Relaxed structures from a DFT study of randomly placed Ta atoms on Hf sites in HfN (Fm-3m); 2.9 per 100 lattice sites, or 6% of the Hf sites

They can include metastable forms, forms that only their symmetry keeps from distorting, and reference structures, such as a clean host or a free molecule. Many lattices were held, and may come from another functional. Learned potentials proposed many of the starting structures, and made any amorphous part.

A periodic cell (98 Hf, 104 N and 6 Ta atoms), relaxed in PBEsol with the lattice free:
208
Lattice="6.7349 -8.9665 6.7324 -11.1966 -6.7062 -0.0034 4.4868 -6.7256 -11.2187" pbc="T T T"
N -4.46 -15.675 -8.979
Ta -4.472 -13.425 -8.961
N -2.227 -13.448 -8.983
Hf 0.017 -13.438 -8.975
N -4.467 -11.179 -8.989
Hf -2.238 -11.21 -8.972
N 0.002 -11.19 -8.978
Hf 2.244 -11.201 -8.971
N -2.235 -8.963 -8.976
N 2.252 -8.961 -8.972
Hf 4.503 -8.95 -8.97
Hf 0.009 -8.944 -8.963
Hf 2.227 -6.723 -8.961
N 4.475 -6.722 -8.99
Hf -4.458 -15.67 -6.751
Hf -4.476 -11.209 -6.756
Ta -2.208 -17.934 -6.74
N 0.025 -17.907 -6.722
N -2.227 -15.685 -6.724
Hf 0.004 -15.677 -6.738
N 2.254 -15.687 -6.724
N -4.474 -13.442 -6.718
Hf -2.245 -13.436 -6.747
N 0.008 -13.444 -6.721
Hf 2.263 -13.439 -6.728
N 4.508 -13.447 -6.733
Hf 6.739 -13.436 -6.73
N -6.716 -11.186 -6.734
N -2.233 -11.2 -6.73
Hf 0.019 -11.206 -6.734
N 2.262 -11.195 -6.725
Hf 4.494 -11.206 -6.732
N 6.743 -11.198 -6.73
N -4.469 -8.963 -6.732
Hf -2.226 -8.951 -6.738
N 0.007 -8.968 -6.726
Hf 2.243 -8.95 -6.738
N 4.493 -8.963 -6.725
Ta 0.013 -6.729 -6.737
N 2.26 -6.72 -6.723
Hf 4.503 -6.725 -6.746
Hf 2.236 -4.491 -6.74
N 0.021 -20.152 -4.491
Hf 2.247 -20.17 -4.487
N -2.214 -17.916 -4.491
Hf 0.012 -17.927 -4.5
N 2.25 -17.925 -4.488
Hf 4.498 -17.928 -4.484
N 6.744 -17.927 -4.478
N -4.46 -15.678 -4.502
Hf -2.209 -15.687 -4.489
N 0.016 -15.691 -4.493
Hf 2.244 -15.681 -4.481
N 4.491 -15.686 -4.481
Hf 6.74 -15.682 -4.505
N 8.988 -15.683 -4.481
Hf 0.016 -13.454 -4.471
Hf -4.463 -13.438 -4.477
N -2.221 -13.444 -4.494
N 2.253 -13.436 -4.485
Hf 4.495 -13.443 -4.487
N 6.745 -13.444 -4.481
Hf 8.991 -13.438 -4.506
Hf -6.711 -11.194 -4.485
N -4.468 -11.195 -4.501
Hf -2.224 -11.197 -4.486
N 0.015 -11.197 -4.485
Hf 2.248 -11.189 -4.477
N 4.496 -11.201 -4.483
Hf 6.75 -11.21 -4.501
N -6.716 -8.952 -4.501
Hf -4.473 -8.952 -4.488
N -2.223 -8.955 -4.495
N 2.249 -8.96 -4.49
Hf 4.482 -8.963 -4.481
Hf 0.02 -8.943 -4.492
N -4.468 -6.713 -4.496
Hf -2.218 -6.721 -4.502
N 0.009 -6.718 -4.486
Hf 2.236 -6.736 -4.49
N 4.481 -6.727 -4.492
Hf 0.008 -4.491 -4.496
N 2.243 -4.492 -4.494
N 0.017 -17.929 -2.26
N -2.234 -15.675 -2.251
N 6.741 -15.686 -2.255
N 8.981 -13.443 -2.257
N 6.738 -11.217 -2.254
N 0.012 -8.964 -2.254
N -2.229 -6.714 -2.253
N 2.252 -6.719 -2.257
N 0.002 -4.481 -2.253
Hf 0.035 -20.176 -2.24
Hf -2.21 -17.903 -2.242
Hf 2.248 -17.899 -2.243
Hf -4.464 -15.676 -2.247
Ta 0.01 -15.68 -2.244
N 2.267 -15.682 -2.245
Hf 4.521 -15.683 -2.229
Hf -2.217 -13.45 -2.244
Hf 2.249 -13.466 -2.245
Hf 6.736 -13.463 -2.233
N -4.465 -13.432 -2.248
N 0.014 -13.427 -2.243
N 4.494 -13.439 -2.244
N -6.71 -11.2 -2.245
Hf -4.469 -11.191 -2.246
N -2.222 -11.206 -2.245
Hf 0.026 -11.182 -2.243
N 2.256 -11.216 -2.246
Hf 4.489 -11.193 -2.239
Hf -6.706 -8.954 -2.245
N -4.466 -8.955 -2.243
Hf -2.236 -8.958 -2.247
Ta 2.259 -8.964 -2.237
N 4.502 -8.963 -2.248
N -8.95 -8.948 -2.243
N -6.722 -6.712 -2.241
Hf -4.478 -6.716 -2.247
Hf 0.019 -6.731 -2.236
Hf 4.481 -6.735 -2.239
Hf -2.242 -4.467 -2.247
Hf 2.244 -4.476 -2.243
Hf 0.006 -2.244 -2.241
N -2.215 -17.922 -0.007
Hf 0.027 -17.908 -0.02
N -4.461 -15.679 0.009
Hf -2.206 -15.679 -0.012
N 0.023 -15.677 0.006
Hf 2.242 -15.684 -0.009
N 4.493 -15.683 0.002
Hf -4.465 -13.437 -0.015
N -2.22 -13.439 0.006
Hf 0.017 -13.447 -0.014
N 2.26 -13.437 -0.001
Hf 4.505 -13.45 -0.002
N 6.739 -13.447 0.001
Hf -6.709 -11.19 -0.013
N -4.468 -11.195 0.014
Hf -2.225 -11.197 -0.005
N 0.015 -11.204 -0.001
Hf 2.25 -11.185 -0.013
N 4.491 -11.21 -0.001
Hf 6.735 -11.2 -0.007
Hf -4.472 -8.955 0.002
N -2.223 -8.953 0.002
Hf 0.023 -8.962 -0.014
N 2.253 -8.957 0.009
Hf 4.482 -8.971 -0.012
Hf -8.957 -8.942 0.007
N -6.718 -8.945 0.009
N -8.96 -6.71 0.003
Hf -6.731 -6.705 0.003
N -4.48 -6.716 0
Hf -2.23 -6.713 -0.004
N 0.01 -6.723 -0.005
Hf 2.248 -6.731 -0.017
N 4.485 -6.73 0.013
N -6.727 -4.474 0.003
Hf -4.477 -4.476 0
N -2.235 -4.477 0.002
Hf 0.008 -4.48 -0.007
N 2.247 -4.483 0.012
Hf -2.235 -2.238 0.003
N 0.003 -2.226 0.004
Hf -2.223 -17.915 2.238
N -2.226 -15.671 2.238
N -4.469 -13.434 2.233
N 0.008 -13.441 2.234
Hf 2.255 -13.443 2.244
N 4.501 -13.45 2.239
N -6.707 -11.187 2.232
N -2.237 -11.197 2.24
Hf 0.014 -11.197 2.243
N 2.257 -11.202 2.236
Hf 4.499 -11.204 2.241
N 6.736 -11.205 2.242
N -4.478 -8.962 2.247
Hf -2.233 -8.96 2.25
N 0.008 -8.956 2.236
N 4.495 -8.953 2.236
N -2.24 -6.717 2.242
Hf 0.004 -6.716 2.238
N 2.256 -6.713 2.237
N 0.011 -4.468 2.24
Hf -4.464 -15.661 2.264
Hf 0.015 -15.681 2.254
Hf -2.24 -13.431 2.26
Hf -4.481 -11.208 2.273
Hf -6.716 -8.957 2.257
Hf 2.252 -8.958 2.255
Hf 4.503 -6.709 2.266
Hf 2.262 -4.488 2.261
N -4.466 -15.662 4.492
Hf -2.227 -15.672 4.479
Ta -4.484 -13.412 4.477
N -2.237 -13.438 4.497
Hf 0.02 -13.437 4.484
N 2.252 -13.443 4.489
Hf -2.231 -11.207 4.486
N 0 -11.194 4.489
Hf 2.243 -11.203 4.488
N 4.491 -11.191 4.489
Hf 0.014 -8.957 4.487
N 2.258 -8.956 4.485
Hf 4.5 -8.965 4.486
N 4.484 -6.734 4.49
Hf -4.454 -15.652 6.718

A periodic cell (98 Hf, 104 N and 6 Ta atoms), relaxed in PBEsol with the lattice free:
208
Lattice="-11.1913 0.0013 -6.7017 -4.4943 8.984 8.9636 4.4932 8.9853 -8.9653" pbc="T T T"
Hf -4.465 8.963 -13.45
N -6.704 8.988 -13.422
N -6.708 6.733 -11.192
Hf -4.468 6.741 -11.186
Hf -8.942 6.759 -11.176
N -8.946 8.996 -11.174
Hf -6.711 8.983 -11.178
N -4.462 8.988 -11.199
Hf -2.216 8.985 -11.184
N 0.014 8.983 -11.199
N -6.717 11.231 -11.18
Hf -4.469 11.234 -11.194
N -8.945 13.469 -11.173
Hf -8.947 4.472 -8.959
N -6.71 4.5 -8.955
N -4.464 6.738 -8.959
Hf -2.207 6.756 -8.957
Hf -4.472 8.987 -8.951
N -2.237 8.987 -8.956
Ta 0.01 8.974 -8.96
N 2.259 8.989 -8.96
N -4.474 11.234 -8.956
Hf -2.214 11.216 -8.952
N -8.951 11.265 -8.956
Hf -6.723 6.749 -8.946
N -8.949 6.752 -8.944
Ta -8.94 9.024 -8.919
N -6.703 8.984 -8.949
Hf -6.737 11.217 -8.935
Hf -8.96 13.504 -8.935
N -6.721 13.47 -8.946
N -6.714 2.231 -6.718
Hf -8.956 2.267 -6.701
N -8.95 4.501 -6.712
Hf -6.708 4.488 -6.713
N -4.471 4.496 -6.71
Hf -2.23 4.492 -6.716
N -11.189 6.747 -6.703
Hf -8.954 6.731 -6.712
N -6.714 6.747 -6.709
Hf -4.468 6.738 -6.72
N -2.225 6.738 -6.714
N 2.253 6.732 -6.718
Hf 0.012 6.762 -6.729
N -8.952 8.947 -6.697
Hf -11.17 9.003 -6.714
Hf -6.738 9.005 -6.721
N -4.478 8.984 -6.707
Hf -2.219 8.985 -6.728
N 0.012 9 -6.71
Hf 2.243 8.979 -6.736
N -11.186 11.242 -6.706
Ta -8.954 11.16 -6.74
N -6.714 11.245 -6.712
Hf -4.466 11.23 -6.718
N -2.231 11.233 -6.71
Hf 0.003 11.232 -6.718
N 2.24 11.231 -6.71
N -8.95 13.44 -6.715
Hf -11.166 13.481 -6.704
Hf -6.737 13.484 -6.708
N -4.479 13.476 -6.713
Hf -2.221 13.481 -6.707
Ta -8.958 15.733 -6.702
N -6.713 15.716 -6.713
Hf -11.175 17.951 -6.699
Hf -11.197 2.249 -4.463
N -8.952 2.228 -4.469
Hf -6.709 2.248 -4.47
N -4.471 2.247 -4.471
N -11.203 4.491 -4.464
Hf -8.961 4.486 -4.464
N -6.717 4.492 -4.471
Hf -4.472 4.494 -4.465
N -2.224 4.498 -4.478
Hf 0.023 4.479 -4.477
N 2.247 4.513 -4.484
Hf -11.197 6.734 -4.458
N -8.954 6.746 -4.472
Hf -6.715 6.734 -4.47
N -4.476 6.739 -4.479
N 0.011 6.732 -4.485
Hf -2.236 6.75 -4.471
N -11.195 8.984 -4.472
Hf -8.96 9.001 -4.468
N -6.716 8.982 -4.48
Hf -4.472 8.984 -4.465
N -2.227 8.999 -4.484
Hf 0.015 8.977 -4.462
Hf -11.192 11.23 -4.466
N -8.96 11.241 -4.487
Hf -6.73 11.231 -4.485
N -4.475 11.23 -4.476
Hf -2.22 11.244 -4.474
N 0.01 11.236 -4.477
Hf 2.235 11.235 -4.48
N -11.189 13.476 -4.474
Hf -8.953 13.486 -4.492
N -6.713 13.477 -4.475
Hf -4.477 13.474 -4.474
N -2.235 13.475 -4.475
Ta 0.011 13.497 -4.472
Hf -11.187 15.725 -4.477
N -8.954 15.716 -4.461
Hf -6.725 15.72 -4.484
N -4.476 15.723 -4.468
Hf 0.01 2.25 -2.25
N -6.716 2.244 -2.227
Hf -4.474 2.231 -2.221
N -2.236 2.245 -2.228
Hf -11.199 4.496 -2.224
N -8.967 4.489 -2.223
Hf -6.726 4.493 -2.228
N -4.482 4.483 -2.226
Hf -2.236 4.493 -2.238
N 0.006 4.5 -2.239
N -11.207 6.749 -2.216
Hf -8.959 6.73 -2.231
N -6.717 6.742 -2.229
Hf -4.474 6.735 -2.233
N -2.231 6.739 -2.231
Hf 0.014 6.751 -2.241
N -13.438 8.983 -2.212
Hf -11.213 8.999 -2.229
N -8.962 8.982 -2.235
Hf -6.715 8.986 -2.233
N -4.473 8.985 -2.233
Hf -2.237 8.983 -2.238
N 0.011 8.993 -2.24
N -11.197 11.232 -2.231
Hf -8.957 11.233 -2.229
N -6.724 11.227 -2.238
Hf -4.478 11.237 -2.232
N -2.223 11.233 -2.233
Hf 0.03 11.232 -2.239
Hf -11.212 13.467 -2.23
N -8.963 13.479 -2.24
Hf -6.718 13.473 -2.233
N -4.473 13.487 -2.237
Hf -2.226 13.479 -2.246
N 0.006 13.47 -2.235
N -6.716 15.723 -2.236
Hf -4.473 15.734 -2.22
N -2.232 15.723 -2.238
Hf 0.011 15.71 -2.241
N -4.481 2.247 0.012
Hf -2.252 2.236 0.014
N -0.006 2.232 -0.007
Hf -8.967 4.498 0.014
N -6.721 4.481 0.016
Hf -4.479 4.5 0.003
N -2.243 4.483 0.008
Hf -0.003 4.489 -0.001
N -13.443 6.742 0.017
Hf -11.211 6.739 0.025
N -8.967 6.741 0.012
Hf -6.725 6.735 0.011
N -4.483 6.742 0.015
Hf -2.236 6.731 0.005
Hf -13.443 8.975 0.019
N -11.209 8.99 0.015
Hf -8.965 8.983 0.008
N -6.718 8.985 0.01
Hf -4.477 8.991 0.003
N -2.23 8.981 0.01
N -13.442 11.217 0.017
Hf -11.213 11.237 0.002
N -8.964 11.228 0.006
Hf -6.72 11.235 0.004
N -4.474 11.232 0.014
Hf -2.235 11.231 -0.001
Hf -8.963 13.473 0.009
N -6.719 13.488 0.009
Hf -4.478 13.467 0.005
N -2.229 13.485 0.001
N -4.474 15.709 0.006
Hf -2.254 15.739 0.005
N -0.009 15.714 -0.008
N -4.484 4.481 2.246
N -2.25 6.75 2.248
N -4.482 8.978 2.244
Hf -8.962 11.236 2.249
N -6.715 11.231 2.245
N -2.236 11.231 2.237
N -4.482 13.488 2.247
Hf -2.254 4.499 2.255
Hf -8.959 6.737 2.253
N -6.726 6.742 2.25
Hf -4.488 6.719 2.263
N -13.449 9 2.251
Hf -11.223 8.963 2.257
N -8.973 8.986 2.253
Hf -6.723 8.986 2.254
Hf -2.242 9 2.26
Hf -4.469 11.233 2.258
Hf -2.24 13.465 2.25
Hf -6.717 6.723 4.485
Hf -2.263 6.714 4.477
N -4.49 6.765 4.494
N -11.213 8.982 4.5
Hf -8.968 8.987 4.489
N -6.72 8.975 4.497
Hf -4.472 9.009 4.483
Hf -6.735 11.228 4.488
N -4.492 11.232 4.486
Ta -2.249 11.246 4.477
Hf -6.736 8.985 6.739
N -4.489 8.981 6.727

A periodic cell (98 Hf, 104 N and 6 Ta atoms), relaxed in PBEsol with the lattice free:
208
Lattice="-0.0001 -8.9513 8.9541 -4.4924 8.9759 8.9787 -13.4542 -2.2383 -2.2387" pbc="T T T"
N -13.461 -2.235 0.003
Hf -11.219 -2.236 0.002
N -8.972 -2.223 0.008
Hf -6.727 -2.236 0.016
Hf -4.5 0.003 0.011
N -13.45 -4.481 2.242
Hf -11.219 -4.474 2.244
Hf -13.449 -2.233 2.247
N -11.196 -2.232 2.243
Hf -8.941 -2.23 2.249
N -6.73 -2.24 2.241
Hf -4.52 -2.236 2.239
N -2.261 -2.245 2.238
Hf -0.001 -2.237 2.241
N -13.454 0.009 2.247
Hf -11.225 0.01 2.242
N -8.976 0.006 2.239
Ta -6.722 0.036 2.235
N -4.477 -0.007 2.241
Hf -2.238 0.005 2.238
Hf -13.459 2.249 2.249
Hf -8.956 2.23 2.243
Hf -4.502 2.227 2.242
N -8.98 -4.461 2.25
N -13.446 -6.713 4.479
Hf -11.19 -6.711 4.493
N -8.961 -6.713 4.48
Hf -6.744 -6.696 4.476
Hf -13.457 -4.474 4.483
N -11.206 -4.473 4.492
Hf -8.956 -4.482 4.477
N -6.722 -4.467 4.49
Hf -4.488 -4.49 4.468
N -2.251 -4.471 4.478
N -13.459 -2.231 4.486
Hf -11.214 -2.235 4.485
N -8.97 -2.238 4.49
Hf -6.729 -2.232 4.466
N -4.485 -2.243 4.476
Hf -2.239 -2.231 4.479
Hf -13.447 0.01 4.488
N -11.203 0.011 4.487
Hf -8.96 0.008 4.474
N -6.735 0.002 4.482
Hf -4.511 0.004 4.471
N -2.254 0 4.482
Hf -6.729 2.24 4.476
N -4.485 2.247 4.482
Hf -2.24 2.241 4.48
Hf -15.704 2.255 4.495
N -13.462 2.254 4.491
Hf -11.215 2.252 4.488
N -8.971 2.256 4.477
N -15.704 4.493 4.494
N -2.247 4.485 4.488
N -13.446 -8.949 6.711
Hf -11.195 -8.936 6.719
N -8.967 -8.947 6.724
Hf -6.741 -8.938 6.712
Hf -13.467 -6.707 6.724
N -11.226 -6.706 6.724
Ta -8.98 -6.708 6.721
N -6.72 -6.709 6.72
Hf -4.462 -6.709 6.704
N -2.243 -6.713 6.717
N -13.439 -4.466 6.725
Hf -11.183 -4.48 6.74
N -8.97 -4.47 6.727
Hf -6.759 -4.483 6.733
N -4.502 -4.473 6.712
Hf -2.245 -4.481 6.71
Hf -13.457 -2.226 6.727
N -11.213 -2.236 6.736
Hf -8.97 -2.231 6.727
N -6.731 -2.24 6.721
Hf -4.489 -2.233 6.72
N -2.246 -2.238 6.721
Hf -15.7 0.012 6.729
N -13.461 0.015 6.732
Hf -11.22 0.007 6.733
N -8.973 0.002 6.727
Hf -6.725 0.006 6.733
N -4.484 0.009 6.717
Hf -2.246 0.005 6.73
Hf -8.977 2.248 6.727
Hf -4.498 2.249 6.727
N -15.699 2.256 6.735
Hf -13.45 2.255 6.736
N -11.212 2.254 6.738
N -6.738 2.252 6.728
N -2.246 2.25 6.725
Hf -15.704 4.501 6.734
N -13.465 4.502 6.746
Hf -11.222 4.5 6.73
N -8.974 4.491 6.73
Hf -6.727 4.496 6.73
N -4.487 4.49 6.729
Hf -13.458 6.738 6.741
Hf -8.976 6.733 6.735
N -2.251 -8.952 8.948
Hf -11.18 -6.692 8.948
Hf -13.456 -8.942 8.957
N -11.205 -8.938 8.959
Hf -8.956 -8.935 8.96
N -6.729 -8.946 8.952
Hf -0.004 -8.95 8.952
N -13.439 -6.704 8.964
N -8.969 -6.694 8.96
Hf -6.759 -6.709 8.961
N -4.504 -6.709 8.951
Hf -2.245 -6.714 8.961
Hf -13.471 -4.465 8.967
N -11.22 -4.465 8.968
Ta -8.969 -4.462 8.965
N -6.719 -4.476 8.953
Hf -4.473 -4.467 8.959
N -2.244 -4.471 8.954
Hf -15.701 -2.22 8.968
N -13.44 -2.224 8.97
Hf -11.185 -2.24 8.978
N -8.976 -2.229 8.964
Hf -6.765 -2.243 8.974
N -4.505 -2.228 8.963
Hf -2.243 -2.227 8.961
N -15.709 0.019 8.972
Hf -13.46 0.016 8.976
N -11.214 0.015 8.974
Hf -8.974 0.008 8.979
N -6.733 0.005 8.97
Hf -4.49 0.012 8.966
N -2.247 0.012 8.967
N -8.976 2.245 8.979
Hf -15.711 2.258 8.979
N -13.463 2.261 8.985
Hf -11.218 2.271 8.985
Hf -6.732 2.256 8.971
N -4.488 2.251 8.977
N -15.693 4.498 8.98
Hf -13.44 4.502 8.995
N -11.217 4.506 8.98
Hf -8.994 4.493 8.986
N -6.745 4.496 8.981
Hf -4.496 4.492 8.972
N -8.977 6.736 8.975
Hf -6.734 6.738 8.978
N -4.491 6.735 8.976
N -11.207 -6.691 11.195
N -6.73 -6.687 11.193
N -2.254 -6.706 11.193
Hf -15.694 -4.461 11.21
N -13.439 -4.463 11.207
N -8.977 -4.476 11.2
Hf -6.763 -4.451 11.183
N -4.503 -4.475 11.202
Hf -2.245 -4.466 11.198
Hf -11.188 -4.442 11.195
N -15.708 -2.22 11.211
Hf -13.471 -2.223 11.209
N -11.217 -2.213 11.208
Ta -8.96 -2.229 11.202
N -6.715 -2.228 11.204
Hf -4.479 -2.228 11.204
N -2.25 -2.225 11.206
Hf -15.693 0.019 11.216
N -13.455 0.029 11.218
Hf -11.208 0.008 11.216
N -8.979 0.021 11.212
Hf -6.752 0.008 11.213
N -4.501 0.016 11.209
N -11.21 2.241 11.219
N -6.739 2.245 11.213
N -15.704 2.26 11.224
Hf -13.445 2.281 11.218
Hf -8.977 2.276 11.226
Hf -4.501 2.258 11.225
Ta -11.227 4.462 11.228
N -8.972 4.503 11.215
Hf -6.726 4.48 11.229
N -4.498 4.497 11.215
Hf -13.458 -4.455 13.448
N -11.213 -4.46 13.444
N -6.732 -4.462 13.432
Hf -4.489 -4.459 13.442
Hf -8.974 -4.448 13.438
Hf -11.206 -2.223 13.441
N -8.98 -2.21 13.441
Hf -6.754 -2.225 13.435
N -4.498 -2.215 13.443
Hf -8.957 0.028 13.446
N -6.728 0.017 13.443
Hf -4.499 0.031 13.449
Hf -15.699 -2.214 13.454
N -13.451 -2.213 13.452
N -15.715 0.028 13.457
Hf -13.467 0.026 13.461
N -11.211 0.027 13.459
N -8.996 2.257 13.453
Ta -6.749 2.264 13.455
N -4.491 2.259 13.452
Hf -4.507 4.486 13.456
N -15.704 -2.206 15.694
N -11.217 -2.207 15.695
N -6.734 -2.211 15.682
Hf -4.493 -2.219 15.686
N -8.987 0.025 15.693
Hf -6.737 0.034 15.678
N -4.492 0.023 15.69
Hf -4.509 2.265 15.683
